Relaxed structures: Pm-3m LaPb3(110) on Cmc21 BaZnF4(010)

2 cells of LaPb3(110) on 3 of BaZnF4(010), with [1-10] along [10-1]; the film is strained by +4.9% and +1.5% in the plane and −2.2% along its normal. The learned potential PET-MAD placed the film on the substrate, for up to three pairs of terminations. DFT then relaxed up to 6 Å on each side of the interface, with the rest of the substrate held and the rest of the film rigid, and the same atoms of each slab alone.

The interface (18 Ba, 72 F, 8 La, 24 Pb and 18 Zn atoms), relaxed in r2SCAN+rVV10:
140
Lattice="4.2128 5.7647 0 -8.4256 5.7647 0 0 0 48" pbc="T T F"
F -6.321 4.337 7.096
F -2.108 4.337 7.096
F 2.104 4.337 7.096
F -2.107 1.526 7.524
F -6.319 7.291 7.524
F -2.107 7.291 7.524
Ba -4.216 2.943 8.036
Ba -0.003 2.943 8.036
Ba -4.216 8.707 8.036
Zn -6.32 5.641 8.535
Zn -2.107 5.641 8.535
Zn 2.106 5.641 8.535
F -4.212 5.594 8.79
F 0.001 5.594 8.79
F -4.212 11.359 8.79
F -2.105 3.821 9.62
F 2.108 3.821 9.62
F -2.105 9.586 9.62
F -6.318 6.627 10.283
F -2.105 6.627 10.283
F 2.107 6.627 10.283
F 0.001 2.649 11.024
F -4.212 8.413 11.024
F 0.001 8.413 11.024
Zn -2.106 2.677 11.219
Zn -6.319 8.441 11.219
Zn -2.106 8.441 11.219
Ba -4.213 5.754 11.999
Ba 0 5.754 11.999
Ba -4.213 11.519 11.999
F -2.106 4.236 12.389
F 2.106 4.236 12.389
F -2.106 10.001 12.389
F -2.106 1.475 12.793
F -6.319 7.24 12.793
F -2.106 7.24 12.793
F -4.213 4.358 14.22
F 0 4.358 14.22
F -4.213 10.122 14.22
F 0 1.354 14.624
F -4.213 7.119 14.624
F 0 7.119 14.624
Ba -2.106 2.872 15.014
Ba -6.319 8.636 15.014
Ba -2.106 8.636 15.014
Zn -4.213 5.557 15.807
Zn 0 5.557 15.807
Zn -4.213 11.321 15.807
F -6.319 5.519 15.979
F -2.106 5.519 15.979
F 2.106 5.519 15.979
F -4.213 3.696 16.688
F 0 3.696 16.688
F -4.213 9.46 16.688
F 0 0.813 17.488
F -4.213 6.578 17.488
F 0 6.578 17.488
F -2.106 2.636 18.197
F -6.319 8.401 18.197
F -2.106 8.401 18.197
Zn 0 2.674 18.37
Zn -4.213 8.439 18.37
Zn 0 8.439 18.37
Ba -6.319 5.754 19.163
Ba -2.106 5.754 19.163
Ba 2.106 5.754 19.163
F -4.213 4.236 19.552
F 0 4.236 19.552
F -4.213 10.001 19.552
F 0 1.475 19.956
F -4.213 7.24 19.956
F 0 7.24 19.956
F -6.319 4.358 21.383
F -2.106 4.358 21.383
F 2.106 4.358 21.383
F -6.319 7.119 21.788
F -2.106 7.119 21.788
F 2.106 7.119 21.788
Ba 0.009 2.86 22.197
Ba -4.21 8.614 22.228
Ba -0.009 8.622 22.203
Zn 2.102 5.537 22.938
Zn -2.119 5.565 22.928
Zn -6.305 5.562 22.96
F -4.219 5.522 23.114
F 0 5.527 23.079
F -4.204 11.298 23.142
F 2.121 3.733 23.915
F -2.095 3.821 23.966
F -2.116 9.567 23.996
F -2.131 6.733 24.498
F 2.079 6.605 24.593
F -6.268 6.65 24.617
F -0.027 2.611 25.259
F 0.05 8.364 25.335
F -4.217 8.456 25.393
Zn -2.097 2.626 25.559
Zn -6.393 8.365 25.687
Zn -2.02 8.518 25.714
Ba -0.074 5.61 25.993
Ba -4.271 11.25 26.026
Ba -4.09 5.838 26.16
F 1.997 4.266 26.599
F -6.138 4.39 26.793
F -2.2 4.111 26.856
F -1.987 7.102 26.993
F -1.871 1.46 27.14
F -6.6 6.987 27.16
La -2.088 2.787 29.247
Pb -4.207 8.665 29.186
Pb 0.014 5.622 29.421
La -6.334 5.746 29.386
Pb -3.118 5.779 30.619
Pb 3.134 5.617 30.728
Pb -1.128 8.501 30.679
Pb 1.116 2.896 30.751
Pb -2.128 2.819 32.566
Pb -6.317 5.647 32.615
La -0.019 5.707 32.626
La -4.213 8.536 32.557
Pb 1.048 2.802 34.191
Pb -3.165 5.684 34.191
Pb 3.154 5.684 34.191
Pb -1.059 8.566 34.191
La -2.112 2.802 35.892
La -6.325 5.684 35.892
Pb -0.006 5.684 35.892
Pb -4.218 8.566 35.892
Pb 1.051 2.793 37.606
Pb -3.162 5.675 37.606
Pb 3.165 5.697 37.606
Pb -1.048 8.58 37.606
La -0.001 5.685 39.219
La -4.214 8.568 39.219
Pb -2.107 2.802 39.542
Pb -6.32 5.685 39.542
Pb 0.965 2.73 40.882
Pb -3.248 5.612 40.882
Pb 3.246 5.761 40.876
Pb -0.967 8.643 40.876

The strained slab of Pm-3m LaPb3(110) alone (8 La and 24 Pb atoms), relaxed in r2SCAN+rVV10:
32
Lattice="4.2128 5.7647 0 -8.4256 5.7647 0 0 0 25.6" pbc="T T F"
Pb 0.024 5.652 6.941
Pb -4.189 8.535 6.941
La -2.088 2.772 7.31
La -6.301 5.654 7.31
Pb 1.142 2.896 8.525
Pb 3.11 5.528 8.527
Pb -3.071 5.778 8.525
Pb -1.103 8.411 8.527
La 0.02 5.654 10.412
La -4.193 8.537 10.412
Pb -2.084 2.771 10.469
Pb -6.297 5.653 10.469
Pb 1.074 2.772 12.035
Pb -3.139 5.655 12.035
Pb 3.18 5.655 12.035
Pb -1.032 8.537 12.035
La -2.086 2.772 13.736
La -6.298 5.655 13.736
Pb 0.021 5.655 13.736
Pb -4.192 8.537 13.736
Pb 1.078 2.763 15.45
Pb -3.135 5.646 15.45
Pb 3.191 5.668 15.45
Pb -1.022 8.55 15.45
La 0.026 5.656 17.062
La -4.187 8.538 17.062
Pb -2.08 2.773 17.386
Pb -6.293 5.655 17.386
Pb 0.992 2.7 18.726
Pb -3.221 5.583 18.726
Pb 3.272 5.731 18.72
Pb -0.94 8.614 18.72

The interface (18 Ba, 72 F, 8 La, 24 Pb and 18 Zn atoms), relaxed in r2SCAN+rVV10:
140
Lattice="4.2128 5.7647 0 -8.4256 5.7647 0 0 0 48" pbc="T T F"
F -6.321 4.337 6.75
F -2.108 4.337 6.75
F 2.104 4.337 6.75
F -2.107 1.526 7.178
F -6.319 7.291 7.178
F -2.107 7.291 7.178
Ba -4.216 2.943 7.69
Ba -0.003 2.943 7.69
Ba -4.216 8.707 7.69
Zn -6.32 5.641 8.188
Zn -2.107 5.641 8.188
Zn 2.106 5.641 8.188
F -4.212 5.594 8.443
F 0.001 5.594 8.443
F -4.212 11.359 8.443
F -2.105 3.821 9.274
F 2.108 3.821 9.274
F -2.105 9.586 9.274
F -6.318 6.627 9.937
F -2.105 6.627 9.937
F 2.107 6.627 9.937
F 0.001 2.649 10.677
F -4.212 8.413 10.677
F 0.001 8.413 10.677
Zn -2.106 2.677 10.872
Zn -6.319 8.441 10.872
Zn -2.106 8.441 10.872
Ba -4.213 5.754 11.653
Ba 0 5.754 11.653
Ba -4.213 11.519 11.653
F -2.106 4.236 12.042
F 2.106 4.236 12.042
F -2.106 10.001 12.042
F -2.106 1.475 12.446
F -6.319 7.24 12.446
F -2.106 7.24 12.446
F -4.213 4.358 13.874
F 0 4.358 13.874
F -4.213 10.122 13.874
F 0 1.354 14.278
F -4.213 7.119 14.278
F 0 7.119 14.278
Ba -2.106 2.872 14.667
Ba -6.319 8.636 14.667
Ba -2.106 8.636 14.667
Zn -4.213 5.557 15.46
Zn 0 5.557 15.46
Zn -4.213 11.321 15.46
F -6.319 5.519 15.633
F -2.106 5.519 15.633
F 2.106 5.519 15.633
F -4.213 3.696 16.342
F 0 3.696 16.342
F -4.213 9.46 16.342
F 0 0.813 17.142
F -4.213 6.578 17.142
F 0 6.578 17.142
F -2.106 2.636 17.85
F -6.319 8.401 17.85
F -2.106 8.401 17.85
Zn 0 2.674 18.023
Zn -4.213 8.439 18.023
Zn 0 8.439 18.023
Ba -6.319 5.754 18.816
Ba -2.106 5.754 18.816
Ba 2.106 5.754 18.816
F -4.213 4.236 19.205
F 0 4.236 19.205
F -4.213 10.001 19.205
F 0 1.475 19.61
F -4.213 7.24 19.61
F 0 7.24 19.61
F -6.319 4.358 21.037
F -2.106 4.358 21.037
F 2.106 4.358 21.037
F -6.319 7.119 21.441
F -2.106 7.119 21.441
F 2.106 7.119 21.441
Ba 0.002 2.892 21.788
Ba -4.212 8.63 21.843
Ba -0.01 8.651 21.792
Zn -6.308 5.592 22.64
Zn -2.192 5.561 22.607
Zn 2.142 5.582 22.623
F -4.239 5.515 22.671
F 0.003 5.601 22.715
F -4.223 11.294 22.793
F -1.948 3.728 23.491
F -2.201 9.54 23.494
F 1.945 3.801 23.651
F -2.33 6.7 24.236
F -6.272 6.735 24.282
F 2.222 6.557 24.391
F -0.01 8.174 24.481
Zn -1.927 8.508 25.122
Zn -2.286 2.624 25.197
F -0.129 2.628 25.248
F -4.202 8.646 25.199
Ba -0.093 5.464 25.407
Zn -6.395 8.521 25.373
F -2.441 4.372 25.963
Ba -4.095 11.388 25.957
F -5.987 4.326 26.226
Ba -4.179 6.171 26.262
F 2.063 4.413 26.418
F -1.625 7.311 26.689
F -6.465 7.251 26.826
F 1.134 7.446 26.822
Pb -1.078 4.375 28.668
La -0.315 7.898 28.716
Pb -3.616 8.679 29.019
Pb -0.218 1.608 29.712
Pb -3.765 5.418 29.813
La 2.051 4.631 29.924
Pb -5.203 7.672 31.533
Pb -2.998 10.494 31.501
Pb -2.834 2.078 31.59
Pb -0.916 5.256 31.602
Pb 2.284 4.899 33.247
Pb -2.038 7.855 33.213
La 0.193 2.022 33.263
La -4.048 4.901 33.278
Pb -0.905 4.865 34.967
Pb -5.118 7.747 34.967
Pb 1.202 7.747 34.967
Pb -3.011 10.629 34.967
Pb 0.147 2.003 36.606
Pb -4.066 4.885 36.606
La 2.253 4.863 36.634
La -1.96 7.745 36.634
Pb -0.937 4.858 38.367
Pb 1.101 7.574 38.384
Pb -5.15 7.74 38.367
Pb -3.111 10.456 38.384
La 0.146 2.006 39.879
La -4.067 4.888 39.879
Pb 2.314 4.963 40.415
Pb -1.899 7.845 40.415
Pb -2.951 2.1 41.482
Pb -7.164 4.982 41.482

The strained slab of Pm-3m LaPb3(110) alone (8 La and 24 Pb atoms), relaxed in r2SCAN+rVV10:
32
Lattice="4.2128 5.7647 0 -8.4256 5.7647 0 0 0 26.88" pbc="T T F"
Pb -5.324 8.008 6.949
Pb -1.116 5.126 6.951
Pb 0.024 2.379 8.118
Pb -4.192 5.261 8.112
La 2.233 5.216 8.442
La -1.979 8.102 8.442
Pb -0.906 5.108 10.04
Pb -5.119 7.989 10.039
Pb -3.051 2.294 10.054
Pb -7.264 5.176 10.054
La 0.167 2.345 11.775
La -4.046 5.229 11.775
Pb 2.279 5.252 11.761
Pb -1.933 8.134 11.761
Pb -3.045 2.307 13.451
Pb -7.258 5.189 13.451
Pb -0.938 5.189 13.451
Pb -5.151 8.072 13.451
Pb 0.113 2.327 15.089
Pb -4.1 5.21 15.089
La 2.219 5.187 15.118
La -1.994 8.069 15.118
Pb -0.971 5.182 16.85
Pb 1.068 7.898 16.868
Pb -5.184 8.065 16.85
Pb -3.145 10.781 16.868
La 0.112 2.33 18.362
La -4.101 5.213 18.362
Pb 2.28 5.287 18.898
Pb -1.933 8.17 18.898
Pb -2.984 2.425 19.966
Pb -7.197 5.307 19.966

The interface (18 Ba, 72 F, 8 La, 24 Pb and 18 Zn atoms), relaxed in r2SCAN+rVV10:
140
Lattice="4.2128 5.7647 0 -8.4256 5.7647 0 0 0 48" pbc="T T F"
F -6.321 4.337 6.882
F -2.108 4.337 6.882
F 2.104 4.337 6.882
F -2.107 1.526 7.31
F -6.319 7.291 7.31
F -2.107 7.291 7.31
Ba -4.216 2.943 7.822
Ba -0.003 2.943 7.822
Ba -4.216 8.707 7.822
Zn -6.32 5.641 8.32
Zn -2.107 5.641 8.32
Zn 2.106 5.641 8.32
F -4.212 5.594 8.575
F 0.001 5.594 8.575
F -4.212 11.359 8.575
F -2.105 3.821 9.406
F 2.108 3.821 9.406
F -2.105 9.586 9.406
F -6.318 6.627 10.069
F -2.105 6.627 10.069
F 2.107 6.627 10.069
F 0.001 2.649 10.809
F -4.212 8.413 10.809
F 0.001 8.413 10.809
Zn -2.106 2.677 11.004
Zn -6.319 8.441 11.004
Zn -2.106 8.441 11.004
Ba -4.213 5.754 11.785
Ba 0 5.754 11.785
Ba -4.213 11.519 11.785
F -2.106 4.236 12.174
F 2.106 4.236 12.174
F -2.106 10.001 12.174
F -2.106 1.475 12.578
F -6.319 7.24 12.578
F -2.106 7.24 12.578
F -4.213 4.358 14.006
F 0 4.358 14.006
F -4.213 10.122 14.006
F 0 1.354 14.41
F -4.213 7.119 14.41
F 0 7.119 14.41
Ba -2.106 2.872 14.799
Ba -6.319 8.636 14.799
Ba -2.106 8.636 14.799
Zn -4.213 5.557 15.592
Zn 0 5.557 15.592
Zn -4.213 11.321 15.592
F -6.319 5.519 15.765
F -2.106 5.519 15.765
F 2.106 5.519 15.765
F -4.213 3.696 16.474
F 0 3.696 16.474
F -4.213 9.46 16.474
F 0 0.813 17.274
F -4.213 6.578 17.274
F 0 6.578 17.274
F -2.106 2.636 17.982
F -6.319 8.401 17.982
F -2.106 8.401 17.982
Zn 0 2.674 18.155
Zn -4.213 8.439 18.155
Zn 0 8.439 18.155
Ba -6.319 5.754 18.948
Ba -2.106 5.754 18.948
Ba 2.106 5.754 18.948
F -4.213 4.236 19.337
F 0 4.236 19.337
F -4.213 10.001 19.337
F 0 1.475 19.742
F -4.213 7.24 19.742
F 0 7.24 19.742
F -6.319 4.358 21.169
F -2.106 4.358 21.169
F 2.106 4.358 21.169
F -6.319 7.119 21.573
F -2.106 7.119 21.573
F 2.106 7.119 21.573
Ba 0 2.86 21.987
Ba -4.211 8.626 21.985
Ba -0.003 8.633 21.982
Zn -6.312 5.556 22.749
Zn -2.112 5.558 22.743
Zn 2.106 5.557 22.737
F -4.214 5.527 22.937
F -0.004 5.526 22.952
F -4.207 11.303 22.951
F -2.111 3.739 23.66
F 2.124 3.756 23.683
F -2.118 9.503 23.683
F -6.295 6.7 24.349
F 2.105 6.682 24.341
F -2.127 6.686 24.35
F -0.004 2.697 25.135
F 0.004 8.434 25.149
F -4.211 8.479 25.222
Zn -2.108 2.719 25.382
Zn -6.331 8.502 25.411
Zn -2.091 8.485 25.425
Ba -0.008 5.769 25.92
Ba 4.206 5.754 25.908
Ba -4.198 5.807 25.975
F -6.291 4.377 26.417
F -2.12 4.354 26.411
F 2.091 4.365 26.448
F -6.364 7.202 26.849
F 2.123 7.193 26.839
F -2.078 7.198 26.876
Pb -1.127 4.214 29.428
Pb -3.07 10.183 29.418
Pb -5.4 7.173 29.452
Pb 1.237 7.4 29.465
Pb 0.036 1.449 30.829
Pb -4.209 4.389 30.781
La -2.069 7.249 31.035
La 2.109 4.354 31.091
Pb -1.058 4.333 32.699
Pb -5.203 7.237 32.748
Pb -3.123 10.136 32.698
Pb 1.039 7.233 32.761
La 0.024 1.471 34.407
La -4.188 4.353 34.407
Pb 2.131 4.353 34.407
Pb -2.082 7.235 34.407
Pb -1.029 4.353 36.109
Pb -5.242 7.235 36.109
Pb 1.078 7.235 36.109
Pb -3.135 10.118 36.109
Pb 0.025 1.465 37.654
Pb -4.188 4.348 37.654
La 2.123 4.353 37.744
La -2.09 7.235 37.744
Pb -0.96 4.471 39.631
Pb 1.007 7.115 39.632
Pb -5.173 7.353 39.631
Pb -3.206 9.997 39.632
La 0.022 1.472 40.817
La -4.19 4.354 40.817
Pb 2.142 4.354 41.276
Pb -2.071 7.236 41.276

The strained slab of Pm-3m LaPb3(110) alone (8 La and 24 Pb atoms), relaxed in r2SCAN+rVV10:
32
Lattice="4.2128 5.7647 0 -8.4256 5.7647 0 0 0 25.6" pbc="T T F"
Pb -1.147 4.173 6.877
Pb -5.358 7.054 6.877
Pb 1.188 7.346 6.872
Pb -3.027 10.23 6.872
Pb 0.019 1.436 8.293
Pb -4.194 4.317 8.293
La 2.127 4.316 8.536
La -2.086 7.199 8.536
Pb -1.025 4.307 10.173
Pb -5.238 7.19 10.173
Pb 1.064 7.208 10.17
Pb -3.148 10.091 10.171
La 0.019 1.434 11.86
La -4.194 4.316 11.86
Pb 2.125 4.316 11.86
Pb -2.088 7.199 11.86
Pb -1.035 4.316 13.561
Pb -5.248 7.199 13.561
Pb 1.072 7.199 13.561
Pb -3.141 10.081 13.561
Pb 0.019 1.429 15.106
Pb -4.194 4.311 15.106
La 2.117 4.316 15.196
La -2.096 7.198 15.196
Pb -0.966 4.434 17.084
Pb 1.001 7.078 17.084
Pb -5.178 7.316 17.084
Pb -3.212 9.96 17.084
La 0.017 1.435 18.269
La -4.196 4.318 18.269
Pb 2.136 4.317 18.728
Pb -2.077 7.2 18.728
